Relaxed structures from a DFT study of interstitial H in amorphous In2O3

They can include metastable forms and reference structures, such as a clean host or a free molecule. Learned potentials proposed many of the starting structures, and made any amorphous part.

A periodic cell (1 H, 72 In and 108 O atoms, charge +1), relaxed in r2SCAN:
181
Lattice="13.4645 0 0 0 13.4645 0 0 0 13.4645" pbc="T T T"
O 0.556 4.335 0.104
O 8.425 1.698 0.244
O 2.821 2.003 0.187
In 7.096 0.06 0.276
In 0.895 0.708 0.338
In 7.757 5.135 0.302
In 13.384 6.529 0.341
In 10.422 1.028 0.434
In 4.756 3.049 0.488
In 3.879 0.024 0.579
In 10.391 7.698 0.64
O 6.881 9.751 0.567
O 11.401 5.811 0.651
O 5.536 12.082 0.676
O 4.173 7.986 0.759
In 8.835 10.66 0.835
In 3.278 6.051 0.927
In 6.332 7.782 0.981
O 12.447 8.311 0.961
O 2.034 12.513 0.963
O 12.349 0.336 1.083
O 11.389 2.888 1.126
O 8.456 6.997 1.329
O 9.913 12.514 1.29
O 5.937 5.738 1.406
O 13.038 10.978 1.659
O 3.444 4.157 1.939
O 1.903 9.247 1.902
O 10.077 9.419 1.854
In 1.313 3.837 2.101
O 8.822 4.409 2.148
O 1.267 5.979 2.065
O 6.016 2.987 2.232
O 7.26 0.454 2.346
O 0.949 1.777 2.267
In 11.008 4.617 2.267
In 8.138 2.476 2.432
O 3.997 0.825 2.527
In 5.975 10.922 2.479
In 11.719 12.299 2.499
In 1.676 11.25 2.568
O 9.999 1.381 2.833
In 12.277 1.795 2.83
In 12.642 9.175 2.816
In 3.744 8.772 2.915
O 8.019 11.065 2.88
O 5.858 8.736 2.968
O 3.89 10.909 3.014
In 5.158 4.875 3.129
O 3.778 6.626 3.212
O 12.776 3.829 3.308
In 8.557 6.303 3.337
In 8.895 13.017 3.29
In 5.688 1.176 3.667
In 2.39 1.207 3.836
O 10.532 5.892 3.834
O 12.594 0.088 3.917
In 1.827 6.824 3.911
In 9.357 9.75 3.989
O 10.443 11.683 4.066
O 0.06 7.8 4.186
O 0.199 10.679 4.224
O 5.936 12.401 4.222
O 1.998 12.648 4.163
O 6.818 5.753 4.366
O 11.211 8.966 4.351
O 7.359 2.26 4.506
O 8.306 8.043 4.484
O 1.846 3.079 4.558
O 2.685 8.763 4.84
In 3.942 12.05 4.845
O 4.875 3.934 4.961
In 6.308 7.97 4.955
In 11.647 7.135 5.147
O 4.198 0.774 5.223
In 0.033 3.884 5.332
In 0.143 12.527 5.414
O 8.573 13.195 5.414
O 1.596 5.517 5.526
O 5.645 9.928 5.577
In 6.858 4.062 5.686
In 0.706 9.346 5.771
In 6.941 11.598 5.891
In 3.118 4.065 5.978
O 8.687 10.534 6.141
In 10.285 12.139 6.149
O 12.002 2.692 6.19
O 12.409 5.447 6.171
O 8.901 3.6 6.337
In 8.409 1.565 6.351
O 1.245 0.543 6.476
O 5.049 7.335 6.529
In 10.729 4.35 6.727
In 3.94 9.184 6.655
O 10.046 6.651 6.786
O 12.893 7.98 6.825
O 3.504 11.438 6.793
O 12.011 13.13 6.818
O 6.55 2.317 7.132
In 4.817 1.099 7.184
O 0.588 11.074 7.193
In 1.194 6.553 7.319
O 2.006 8.535 7.403
O 3.657 2.769 7.45
O 10.94 10.74 7.533
In 13.12 1.482 7.559
O 6.855 5.185 7.567
O 6.235 12.708 7.575
O 2.984 5.433 7.842
O 0.782 3.396 7.976
In 8.38 6.562 7.963
In 2.008 12.684 7.953
O 8.997 0.652 8.136
In 4.959 6.081 8.216
In 9.208 9.922 8.224
In 11.612 7.107 8.254
O 7.624 8.499 8.267
H 6.694 8.819 8.284
O 4.875 9.577 8.563
In 12.367 11.758 8.607
O 11.001 5.022 8.731
O 3.826 0.118 8.759
In 4.717 11.621 8.775
In 6.823 3.362 8.927
O 0.019 6.383 9.026
In 2.748 3.633 9.084
In 1.271 9.57 9.086
O 0.331 13.37 9.1
O 12.065 2.149 9.334
O 10.345 8.383 9.3
In 12.953 4.216 9.438
In 7.429 13.199 9.396
O 2.513 11.227 9.525
O 5.111 4.344 9.588
O 8.574 11.348 9.603
In 10.137 1.407 9.756
O 12.872 10.034 9.829
O 8.752 3.172 9.872
O 8.397 6.187 9.991
O 6.397 1.619 10.081
O 5.156 6.915 10.104
O 11.217 12.899 10.092
O 2.374 8.216 10.254
In 4.445 8.796 10.462
O 5.759 12.302 10.544
O 1.426 4.64 10.571
In 9.891 4.864 10.643
O 3.165 2.41 10.672
In 4.562 0.866 10.843
In 12.845 0.649 10.883
In 1.11 6.719 10.921
O 8.677 0.485 11.039
In 11.471 8.843 11.061
O 6.474 9.31 11.059
O 11.884 4.598 11.193
In 7.875 7.833 11.189
In 9.664 12.011 11.254
In 5.364 5.322 11.48
In 2.189 11.62 11.577
In 7.881 2.483 11.794
O 12.788 7.388 11.757
O 11.095 1.607 11.961
O 3.369 13.15 12.025
O 3.908 10.127 12.066
O 0.358 2.021 12.17
In 2.073 3.374 12.199
O 9.721 8.128 12.156
O 10.993 10.649 12.233
O 0.299 12.691 12.171
O 1.075 10.047 12.35
In 6.001 10.892 12.316
O 9.103 4.216 12.452
O 6.755 6.663 12.522
O 6.392 3.797 12.601
O 3.775 4.727 12.739
O 8.045 11.855 12.728
In 12.224 3.382 12.763
O 5.49 1.193 12.986
O 1.858 6.976 12.96
In 12.867 10.998 13.053
In 2.523 8.969 13.327

A periodic cell (1 H, 72 In and 108 O atoms, charge +1), relaxed in HSE06:
181
Lattice="13.4645 0 0 0 13.4645 0 0 0 13.4645" pbc="T T T"
O 0.549 4.333 0.084
O 8.413 1.682 0.234
O 2.827 2.009 0.176
In 7.084 0.055 0.284
In 0.893 0.712 0.331
In 7.74 5.134 0.309
In 13.368 6.545 0.336
In 10.41 1.035 0.445
In 4.75 3.052 0.499
In 3.884 0.029 0.574
In 10.388 7.713 0.65
O 6.862 9.739 0.571
O 11.398 5.838 0.655
O 5.535 12.074 0.685
O 4.162 7.967 0.767
In 3.254 6.053 0.933
In 8.794 10.676 0.856
In 6.313 7.78 1.002
O 12.441 8.313 0.986
O 2.04 12.552 0.989
O 12.347 0.35 1.084
O 11.388 2.897 1.109
O 8.451 6.991 1.316
O 9.913 12.518 1.291
O 5.956 5.747 1.44
O 13.033 10.988 1.659
O 10.035 9.427 1.832
O 3.43 4.167 1.94
O 1.929 9.285 1.894
In 1.295 3.846 2.057
O 8.816 4.397 2.138
O 1.244 5.97 2.07
O 0.951 1.8 2.248
O 6.001 2.993 2.24
In 10.994 4.622 2.24
O 7.261 0.459 2.349
In 8.121 2.48 2.438
O 4.011 0.835 2.52
In 5.956 10.922 2.498
In 11.714 12.307 2.486
In 1.687 11.27 2.572
O 9.986 1.385 2.81
In 12.277 1.791 2.805
In 12.677 9.184 2.821
In 3.725 8.771 2.938
O 8.001 11.079 2.882
O 5.828 8.743 2.984
In 5.148 4.884 3.137
O 3.884 10.91 3.056
O 3.746 6.625 3.201
O 12.756 3.811 3.287
In 8.547 6.309 3.318
In 8.897 13.024 3.287
In 5.693 1.165 3.666
In 2.399 1.228 3.791
O 10.526 5.929 3.772
O 12.591 0.091 3.899
In 1.816 6.795 3.924
In 9.366 9.751 3.966
O 10.438 11.684 4.044
O 0.075 7.806 4.178
O 0.235 10.683 4.229
O 5.928 12.395 4.242
O 1.999 12.686 4.154
O 11.216 8.958 4.317
O 6.836 5.753 4.37
O 8.295 8.06 4.44
O 7.337 2.265 4.509
O 1.833 3.055 4.589
O 2.689 8.734 4.861
In 3.929 12.081 4.856
O 4.87 4.003 4.989
In 6.324 7.982 4.973
In 11.648 7.131 5.115
O 4.208 0.792 5.219
In 0.012 3.88 5.293
In 0.147 12.542 5.405
O 8.599 13.213 5.407
O 1.583 5.503 5.547
O 5.668 9.916 5.609
In 6.863 4.071 5.69
In 0.72 9.342 5.774
In 6.943 11.594 5.897
In 3.106 4.046 5.983
O 12.361 5.423 6.098
O 8.697 10.558 6.129
In 10.297 12.132 6.121
O 12.036 2.7 6.225
O 8.911 3.578 6.322
In 8.387 1.561 6.356
O 1.233 0.521 6.508
O 5.075 7.343 6.555
In 10.728 4.33 6.739
In 3.955 9.182 6.663
O 10.047 6.64 6.795
O 12.915 7.944 6.798
O 3.507 11.439 6.785
O 12.012 13.122 6.798
O 6.535 2.319 7.135
In 4.803 1.105 7.182
O 0.591 11.071 7.176
In 1.23 6.563 7.335
O 2.016 8.54 7.414
O 3.649 2.769 7.459
O 10.934 10.763 7.529
In 13.121 1.471 7.58
O 6.881 5.182 7.576
O 6.239 12.701 7.576
O 2.997 5.418 7.846
In 8.394 6.561 7.978
In 1.999 12.67 7.958
O 0.78 3.355 8.056
O 8.955 0.681 8.155
In 4.972 6.058 8.22
In 11.625 7.095 8.227
O 7.66 8.507 8.162
In 9.226 9.93 8.222
H 6.736 8.809 8.252
O 4.847 9.595 8.579
In 12.372 11.752 8.596
O 3.827 0.113 8.748
O 11.012 5.012 8.727
In 4.721 11.63 8.769
In 6.827 3.334 8.931
O 0.025 6.367 9.009
In 2.718 3.619 9.082
In 1.289 9.573 9.091
O 0.319 13.354 9.105
O 12.044 2.127 9.343
O 10.4 8.398 9.275
In 7.427 13.189 9.408
In 12.943 4.21 9.454
O 2.503 11.237 9.531
O 5.161 4.346 9.597
O 8.585 11.342 9.604
In 10.127 1.389 9.756
O 12.895 10.035 9.809
O 8.74 3.167 9.886
O 8.447 6.235 10.005
O 6.396 1.607 10.103
O 5.101 6.893 10.108
O 11.213 12.891 10.085
O 2.365 8.22 10.267
In 4.453 8.786 10.458
O 5.761 12.287 10.537
O 1.427 4.651 10.586
In 9.882 4.851 10.643
O 3.187 2.428 10.671
In 4.56 0.868 10.846
In 12.832 0.631 10.884
In 1.111 6.721 10.923
O 8.685 0.473 11.037
In 11.488 8.846 11.043
O 6.487 9.282 11.069
O 11.86 4.561 11.194
In 9.668 12.004 11.25
In 7.894 7.823 11.257
In 5.353 5.312 11.486
In 2.199 11.622 11.573
O 12.797 7.396 11.748
In 7.871 2.488 11.804
O 11.107 1.58 11.982
O 3.385 13.139 12.024
O 3.922 10.107 12.059
O 0.371 2.008 12.158
In 2.082 3.374 12.193
O 9.741 8.153 12.165
O 11.04 10.661 12.187
O 0.309 12.694 12.176
In 6.005 10.872 12.314
O 9.062 4.23 12.438
O 1.102 10.076 12.383
O 6.736 6.65 12.532
O 6.376 3.792 12.617
In 12.241 3.348 12.749
O 8.04 11.851 12.735
O 3.773 4.735 12.752
O 5.484 1.187 13.005
O 1.841 6.987 12.976
In 12.881 11.007 13.054
In 2.536 8.967 13.329

A periodic cell (72 In and 108 O atoms), relaxed in r2SCAN:
180
Lattice="13.4645 0 0 0 13.4645 0 0 0 13.4645" pbc="T T T"
O 0.556 4.334 0.102
O 2.82 2.029 0.211
In 7.086 0.075 0.299
O 8.427 1.696 0.256
In 7.789 5.163 0.252
In 13.376 6.545 0.34
In 0.88 0.71 0.356
In 10.421 1.03 0.453
In 4.772 3.077 0.474
In 3.863 0.053 0.593
O 11.39 5.842 0.648
In 10.364 7.727 0.569
O 6.859 9.797 0.629
O 4.182 7.997 0.735
O 5.517 12.113 0.701
In 3.287 6.063 0.917
In 6.343 7.796 0.902
O 12.428 8.348 0.922
In 8.829 10.674 0.867
O 2.025 12.521 0.978
O 12.342 0.349 1.118
O 11.388 2.899 1.135
O 8.453 7.018 1.306
O 9.915 12.519 1.327
O 5.942 5.751 1.363
O 13.018 10.988 1.678
O 3.453 4.175 1.931
O 1.909 9.246 1.897
O 10.074 9.414 1.868
In 1.323 3.841 2.095
O 8.819 4.427 2.13
O 1.256 5.981 2.058
O 6.015 2.996 2.226
O 0.945 1.786 2.281
In 11.007 4.637 2.258
O 7.26 0.468 2.365
In 8.135 2.496 2.433
O 3.983 0.828 2.549
In 5.973 10.915 2.494
In 11.714 12.312 2.541
In 1.661 11.241 2.575
In 12.27 1.815 2.849
In 12.572 9.179 2.806
O 9.992 1.396 2.853
In 3.748 8.773 2.909
O 8.019 11.076 2.913
O 5.856 8.723 2.965
O 3.882 10.909 3.017
In 5.173 4.896 3.107
O 3.765 6.632 3.194
O 12.777 3.845 3.313
In 8.55 6.331 3.311
In 8.89 13.03 3.321
In 5.679 1.19 3.676
O 10.522 5.912 3.815
O 12.594 0.112 3.939
In 2.375 1.206 3.863
In 1.809 6.841 3.896
In 9.34 9.766 4.034
O 0.029 7.803 4.146
O 10.435 11.701 4.119
O 0.173 10.681 4.222
O 5.927 12.408 4.229
O 1.981 12.645 4.168
O 6.82 5.757 4.342
O 11.191 8.974 4.382
O 7.354 2.269 4.508
O 8.295 8.045 4.498
O 1.861 3.094 4.561
O 2.661 8.763 4.835
In 3.931 12.059 4.843
O 4.888 3.94 4.939
In 6.291 7.978 4.952
In 11.642 7.126 5.144
O 4.194 0.784 5.236
In 0.052 3.88 5.34
In 0.115 12.517 5.429
O 8.534 13.187 5.435
O 1.614 5.535 5.52
O 5.607 9.942 5.563
In 6.867 4.077 5.683
In 0.692 9.348 5.764
In 6.909 11.592 5.913
In 3.144 4.095 5.972
O 12.011 2.684 6.184
O 12.422 5.435 6.158
O 8.644 10.508 6.168
In 10.224 12.134 6.226
O 8.909 3.585 6.333
In 8.396 1.564 6.362
O 1.224 0.548 6.465
O 5.011 7.339 6.493
In 10.734 4.344 6.723
In 3.927 9.202 6.667
O 10.074 6.594 6.773
O 12.911 7.96 6.802
O 3.477 11.472 6.787
O 11.984 13.113 6.838
O 6.555 2.332 7.147
In 4.822 1.112 7.197
O 0.561 11.081 7.18
In 1.237 6.567 7.318
O 3.659 2.782 7.438
O 1.994 8.557 7.411
O 6.872 5.209 7.537
In 13.108 1.477 7.565
O 10.853 10.746 7.62
O 6.216 12.715 7.594
O 3.023 5.453 7.839
In 1.992 12.701 7.949
O 0.802 3.383 7.979
In 8.412 6.597 7.987
O 9.01 0.606 8.12
In 5.007 6.135 8.213
In 11.657 7.058 8.237
In 9.142 9.84 8.287
O 4.662 9.629 8.607
In 12.353 11.738 8.621
O 11.05 4.982 8.726
O 7.731 8.394 8.682
O 3.811 0.145 8.766
In 4.684 11.647 8.803
In 6.864 3.403 8.932
O 0.065 6.366 9.019
In 2.791 3.658 9.085
In 1.299 9.587 9.112
O 0.312 13.376 9.096
O 12.065 2.138 9.345
O 10.467 8.329 9.308
In 12.983 4.2 9.439
In 7.423 13.194 9.41
O 5.138 4.368 9.575
O 2.455 11.292 9.554
O 8.548 11.35 9.635
In 10.141 1.374 9.745
O 8.791 3.126 9.864
O 12.899 10.054 9.857
O 8.362 6.004 9.986
O 6.409 1.638 10.078
O 5.143 6.931 10.114
O 11.213 12.887 10.114
O 2.369 8.229 10.298
In 4.443 8.816 10.493
O 1.451 4.637 10.572
In 9.925 4.828 10.642
O 5.737 12.334 10.568
O 3.194 2.434 10.677
In 12.842 0.641 10.892
In 4.572 0.878 10.854
In 1.122 6.71 10.927
In 7.839 7.848 10.935
O 8.68 0.479 11.048
In 11.486 8.825 11.064
O 11.918 4.589 11.196
O 6.396 9.309 11.184
In 9.65 11.995 11.27
In 5.396 5.339 11.473
In 2.166 11.645 11.613
In 7.902 2.474 11.791
O 12.802 7.369 11.766
O 11.105 1.595 11.983
O 3.337 13.196 12.04
O 9.677 8.119 12.08
O 3.864 10.178 12.092
O 0.37 2.014 12.174
In 2.082 3.374 12.202
O 0.269 12.691 12.204
O 10.973 10.633 12.253
O 1.054 10.054 12.368
In 5.97 10.925 12.356
O 9.148 4.174 12.462
O 6.811 6.687 12.456
O 6.418 3.803 12.587
O 3.794 4.737 12.727
In 12.229 3.37 12.768
O 8.039 11.87 12.762
O 5.488 1.209 12.995
O 1.86 6.976 12.97
In 12.842 10.979 13.074
In 2.516 8.977 13.321

A periodic cell (1 H, 72 In and 108 O atoms, charge -1), relaxed in r2SCAN:
181
Lattice="13.4645 0 0 0 13.4645 0 0 0 13.4645" pbc="T T T"
O 0.577 4.306 0.148
O 8.437 1.655 0.228
O 2.835 1.963 0.162
In 7.1 0.022 0.265
In 0.919 0.696 0.334
In 7.731 5.108 0.329
In 10.441 1.012 0.428
In 4.753 3.021 0.449
In 13.425 6.511 0.358
O 5.58 11.955 0.617
In 3.908 13.439 0.567
O 11.456 5.749 0.665
In 10.421 7.627 0.685
O 4.224 7.914 0.655
In 8.903 10.613 0.708
In 3.307 6.035 0.929
In 6.367 7.82 0.956
O 12.464 8.258 1.018
O 2.052 12.492 0.964
O 12.379 0.333 1.081
O 11.398 2.874 1.155
O 9.949 12.48 1.211
O 8.494 6.958 1.353
O 6 5.775 1.452
O 13.041 10.95 1.654
O 10.128 9.412 1.837
O 3.473 4.139 1.928
O 2.038 9.232 1.894
O 6.095 2.988 2.095
O 1.288 5.977 2.097
In 1.33 3.848 2.163
O 8.852 4.373 2.155
O 7.213 0.426 2.328
O 0.96 1.775 2.262
In 11.013 4.61 2.311
In 8.165 2.439 2.398
O 4.027 0.793 2.514
In 11.717 12.297 2.464
O 5.899 9.039 2.636
In 5.921 11.139 2.583
In 1.689 11.208 2.574
O 8.011 11.069 2.699
O 10.007 1.313 2.781
In 12.295 1.794 2.839
In 12.563 9.179 2.848
In 3.875 8.778 2.947
In 5.215 4.841 3.113
O 3.846 10.966 3.109
O 3.807 6.624 3.179
In 8.867 12.994 3.239
O 12.784 3.817 3.365
In 8.463 6.254 3.363
In 5.638 1.375 3.699
In 2.403 1.21 3.808
O 10.49 5.93 3.823
O 12.528 0.077 3.923
In 1.859 6.86 3.926
In 9.298 9.72 3.872
O 10.407 11.642 3.989
O 1.933 12.673 4.144
O 0.047 7.799 4.193
O 0.167 10.669 4.219
O 5.928 12.52 4.257
O 6.828 5.54 4.378
O 8.176 8.06 4.383
O 11.146 8.959 4.386
O 7.469 2.204 4.479
O 1.895 3.118 4.498
O 4.963 3.384 4.625
O 2.683 8.778 4.818
In 3.902 12.11 4.885
O 4.118 0.764 5.247
In 11.629 7.115 5.159
In 0.122 3.865 5.415
In 0.12 12.534 5.402
O 8.613 13.176 5.4
O 1.7 5.522 5.551
O 5.608 10.094 5.623
In 6.827 3.985 5.714
In 3.334 4.076 5.81
In 6.776 8.358 5.827
In 0.653 9.341 5.774
In 6.938 11.743 5.914
O 8.592 10.498 6.003
In 10.283 12.033 6.069
O 11.992 2.691 6.156
O 12.474 5.439 6.185
In 8.448 1.551 6.334
H 4.701 5.172 6.314
O 8.924 3.564 6.37
O 1.177 0.569 6.474
O 5.077 7.491 6.64
In 3.863 9.223 6.63
In 10.743 4.362 6.722
O 10.079 6.566 6.761
O 12.834 7.991 6.823
O 3.403 11.496 6.798
O 11.947 13.096 6.796
O 6.526 2.292 7.111
In 4.743 1.15 7.195
O 0.518 11.089 7.18
In 1.151 6.531 7.336
O 3.52 2.786 7.391
O 1.926 8.55 7.38
O 10.844 10.703 7.533
In 13.043 1.48 7.56
O 6.935 5.141 7.617
O 6.18 12.768 7.593
O 7.74 8.374 7.706
O 0.683 3.414 7.961
In 1.941 12.723 7.958
In 4.905 6.021 8.15
In 8.458 6.5 8.089
O 8.95 0.69 8.159
O 2.824 5.588 8.18
In 9.113 9.833 8.195
In 11.581 7.114 8.256
O 4.579 9.662 8.567
In 12.302 11.738 8.583
O 3.772 0.156 8.771
O 10.929 5.03 8.762
In 4.65 11.662 8.777
In 6.837 3.355 8.916
O 13.415 6.396 9.05
In 2.663 3.67 9.052
In 1.261 9.591 9.085
O 0.252 13.396 9.078
O 12.019 2.162 9.34
O 10.335 8.383 9.322
In 7.4 13.211 9.391
In 12.885 4.234 9.46
O 2.397 11.305 9.542
O 5.102 4.288 9.556
O 8.553 11.337 9.55
In 10.104 1.442 9.767
O 12.846 10.044 9.834
O 8.739 3.203 9.918
O 6.376 1.616 10.075
O 8.385 6.285 10.128
O 5.046 6.846 10.076
O 11.196 12.897 10.081
O 2.318 8.271 10.309
In 4.437 8.746 10.399
O 5.74 12.313 10.522
O 3.11 2.42 10.633
O 1.317 4.602 10.615
In 9.848 4.926 10.727
In 4.527 0.893 10.833
O 6.487 9.319 10.78
In 12.82 0.649 10.89
In 1.126 6.698 10.901
O 8.666 0.487 11.022
In 11.491 8.804 11.066
O 11.836 4.598 11.229
In 9.649 12.003 11.202
In 5.354 5.297 11.433
In 7.872 7.95 11.436
In 2.191 11.597 11.604
In 7.87 2.474 11.806
O 12.831 7.39 11.789
O 11.094 1.609 11.965
O 3.949 10.105 12.024
O 3.354 13.15 12.017
O 0.343 2.01 12.185
In 2.061 3.364 12.205
O 9.834 7.995 12.176
O 10.951 10.627 12.246
In 6.078 10.825 12.179
O 0.281 12.677 12.167
O 1.09 10.043 12.411
O 9.095 4.187 12.513
O 6.72 6.606 12.525
O 6.373 3.772 12.572
O 3.776 4.693 12.726
O 8.042 11.879 12.669
In 12.228 3.401 12.8
O 5.489 1.142 12.973
O 1.875 6.94 12.959
In 12.851 10.984 13.045
In 2.58 8.934 13.303
O 7.322 9.399 13.396

A periodic cell (1 H, 72 In and 108 O atoms, charge -1), relaxed in HSE06:
181
Lattice="13.4645 0 0 0 13.4645 0 0 0 13.4645" pbc="T T T"
O 0.564 4.299 0.136
O 8.426 1.643 0.216
O 2.839 1.975 0.154
In 7.085 0.025 0.275
In 0.913 0.699 0.33
In 7.733 5.116 0.326
In 10.425 1.011 0.439
In 4.752 3.033 0.445
In 13.395 6.524 0.367
O 4.216 7.863 0.587
O 5.571 11.969 0.633
In 3.907 13.46 0.563
O 11.438 5.788 0.678
In 10.408 7.66 0.686
In 8.834 10.627 0.749
In 3.272 6.034 0.922
In 6.335 7.817 0.943
O 12.45 8.267 1.045
O 2.058 12.529 0.987
O 12.372 0.338 1.081
O 11.391 2.88 1.138
O 9.939 12.479 1.222
O 8.493 6.96 1.344
O 6.026 5.783 1.464
O 13.036 10.962 1.659
O 10.076 9.426 1.827
O 3.463 4.155 1.918
O 2.079 9.271 1.878
O 6.081 2.988 2.094
In 1.318 3.849 2.123
O 8.845 4.362 2.137
O 1.263 5.963 2.108
O 0.957 1.792 2.246
O 7.213 0.435 2.333
In 10.992 4.614 2.285
In 8.151 2.441 2.397
O 4.03 0.809 2.514
In 11.703 12.297 2.456
O 5.839 9.056 2.596
In 5.891 11.145 2.593
In 1.7 11.231 2.577
O 7.982 11.081 2.728
O 9.993 1.316 2.765
In 12.29 1.786 2.812
In 12.596 9.185 2.861
In 3.849 8.786 2.984
In 5.215 4.849 3.101
O 3.783 6.635 3.16
O 3.828 10.973 3.161
In 8.861 12.999 3.24
O 12.759 3.797 3.337
In 8.456 6.271 3.346
In 5.631 1.393 3.697
In 2.404 1.229 3.777
O 10.476 5.946 3.785
O 12.526 0.074 3.902
In 1.853 6.831 3.939
In 9.3 9.72 3.873
O 10.4 11.643 3.984
O 1.927 12.709 4.139
O 0.064 7.803 4.189
O 0.204 10.662 4.219
O 5.91 12.511 4.27
O 6.85 5.508 4.351
O 8.152 8.074 4.376
O 11.147 8.94 4.354
O 7.455 2.2 4.478
O 1.889 3.112 4.508
O 4.963 3.41 4.621
O 2.692 8.741 4.85
In 3.885 12.146 4.9
In 11.631 7.104 5.135
O 4.124 0.788 5.246
In 0.1 3.869 5.354
In 0.117 12.547 5.395
O 8.619 13.183 5.397
O 1.685 5.513 5.573
In 6.841 3.983 5.703
O 5.625 10.084 5.661
In 3.333 4.069 5.812
In 0.665 9.336 5.783
In 6.806 8.383 5.867
In 6.936 11.745 5.911
O 8.59 10.513 6.001
O 12.434 5.411 6.115
In 10.283 12.037 6.057
O 12.039 2.693 6.185
In 8.427 1.541 6.338
H 4.671 5.21 6.29
O 8.944 3.534 6.355
O 1.171 0.549 6.5
In 3.883 9.214 6.647
In 10.752 4.337 6.73
O 5.121 7.505 6.697
O 10.091 6.546 6.775
O 12.857 7.95 6.8
O 3.412 11.5 6.797
O 11.945 13.091 6.779
O 6.518 2.294 7.107
O 0.517 11.097 7.143
In 4.732 1.161 7.195
O 3.538 2.806 7.401
In 1.19 6.543 7.357
O 1.933 8.562 7.399
O 10.838 10.727 7.527
In 13.057 1.473 7.58
O 6.955 5.127 7.606
O 6.188 12.759 7.595
O 7.798 8.375 7.713
In 1.934 12.703 7.958
O 0.689 3.367 8.05
In 8.465 6.489 8.079
O 8.92 0.694 8.164
O 2.836 5.574 8.197
In 4.915 6 8.164
In 11.599 7.095 8.24
In 9.146 9.837 8.214
O 4.545 9.681 8.592
In 12.313 11.732 8.567
O 3.774 0.153 8.759
O 10.957 5.004 8.755
In 4.658 11.673 8.767
In 6.847 3.332 8.911
O 13.425 6.378 9.039
In 2.631 3.658 9.05
In 1.289 9.582 9.114
O 0.246 13.377 9.082
O 12 2.135 9.349
O 10.398 8.393 9.303
In 7.401 13.195 9.402
In 12.884 4.22 9.482
O 2.385 11.312 9.547
O 5.165 4.301 9.571
O 8.568 11.327 9.567
In 10.098 1.41 9.755
O 12.871 10.041 9.801
O 8.733 3.181 9.919
O 6.375 1.602 10.082
O 8.455 6.307 10.114
O 5.028 6.837 10.085
O 11.193 12.885 10.072
O 2.318 8.254 10.332
In 4.45 8.737 10.403
O 5.746 12.295 10.513
O 3.133 2.441 10.63
O 1.315 4.614 10.638
In 9.848 4.889 10.711
In 4.526 0.899 10.83
O 6.496 9.295 10.803
In 12.809 0.625 10.89
In 1.11 6.698 10.916
O 8.673 0.476 11.015
In 11.502 8.822 11.056
O 11.82 4.556 11.235
In 9.658 11.999 11.211
In 5.352 5.297 11.443
In 7.885 7.935 11.437
In 2.209 11.605 11.601
In 7.863 2.476 11.809
O 12.819 7.4 11.783
O 11.109 1.571 11.987
O 3.961 10.098 12.015
O 3.375 13.147 12.015
O 0.356 1.994 12.169
In 2.066 3.364 12.198
O 9.823 8.077 12.189
O 11.021 10.653 12.196
In 6.078 10.817 12.178
O 0.299 12.683 12.173
O 1.12 10.071 12.433
O 9.065 4.192 12.49
O 6.735 6.597 12.515
O 6.368 3.772 12.58
O 3.773 4.697 12.726
O 8.039 11.882 12.682
In 12.245 3.355 12.787
O 5.484 1.145 12.983
O 1.833 6.949 12.981
In 12.877 10.998 13.053
In 2.592 8.929 13.296
O 7.271 9.419 13.428
